Relaxed crystal structures

Ag4Zr2Si3O12 (R-3c), relaxed in r2SCAN:
{"group": "R-3c", "cell": {"a": 9.236, "c": 22.61}, "sites": [["Ag", "6b", 0, 0, 0], ["Ag", "18e", 0.6394, 0, 0.25], ["Zr", "12c", 0, 0, 0.1466], ["Si", "18e", 0.2909, 0, 0.25], ["O", "36f", 0.181, -0.0174, 0.1916], ["O", "36f", 0.1915, 0.1654, 0.0863]]}

Y2AcAg3O6 (P63/mcm), relaxed in r2SCAN:
{"group": "P6_3/mcm", "cell": {"a": 6.334, "c": 12.415}, "sites": [["Ac", "2b", 0, 0, 0], ["Y", "4d", "1/3", "2/3", 0], ["Ag", "6g", 0.3677, 0, 0.25], ["O", "12k", 0.3585, 0, 0.0848]]}

KY5Ag4O10 (R-3m), relaxed in r2SCAN:
{"group": "R-3m", "cell": {"a": 3.494, "c": 93.053}, "sites": [["K", "3b", 0, 0, 0.5], ["Y", "3a", 0, 0, 0], ["Y", "6c", 0, 0, 0.0668], ["Y", "6c", 0, 0, 0.1335], ["Ag", "6c", 0, 0, 0.2999], ["Ag", "6c", 0, 0, 0.4336], ["O", "6c", 0, 0, 0.3221], ["O", "6c", 0, 0, 0.2778], ["O", "6c", 0, 0, 0.4114], ["O", "6c", 0, 0, 0.4557], ["O", "6c", 0, 0, 0.1875]]}

KY5Ag4O10 (P-3m1), relaxed in r2SCAN:
{"group": "P-3m1", "cell": {"a": 3.493, "c": 31.024}, "sites": [["K", "1b", 0, 0, 0.5], ["Y", "1a", 0, 0, 0], ["Y", "2d", "1/3", "2/3", 0.7995], ["Y", "2d", "1/3", "2/3", 0.4007], ["Ag", "2d", "1/3", "2/3", 0.1002], ["Ag", "2c", 0, 0, 0.3007], ["O", "2d", "1/3", "2/3", 0.0338], ["O", "2d", "1/3", "2/3", 0.1666], ["O", "2c", 0, 0, 0.2343], ["O", "2c", 0, 0, 0.3671], ["O", "2d", "1/3", "2/3", 0.5623]]}

KY5Ag4O10 (P63/mmc), relaxed in r2SCAN:
{"group": "P6_3/mmc", "cell": {"a": 3.493, "c": 62.091}, "sites": [["K", "2d", "1/3", "2/3", 0.75], ["Y", "2a", 0, 0, 0], ["Y", "4e", 0, 0, 0.1002], ["Y", "4e", 0, 0, 0.2002], ["Ag", "4f", "1/3", "2/3", 0.0501], ["Ag", "4f", "1/3", "2/3", 0.8498], ["O", "4f", "1/3", "2/3", 0.0169], ["O", "4f", "1/3", "2/3", 0.0833], ["O", "4f", "1/3", "2/3", 0.8829], ["O", "4f", "1/3", "2/3", 0.8166], ["O", "4f", "1/3", "2/3", 0.2187]]}
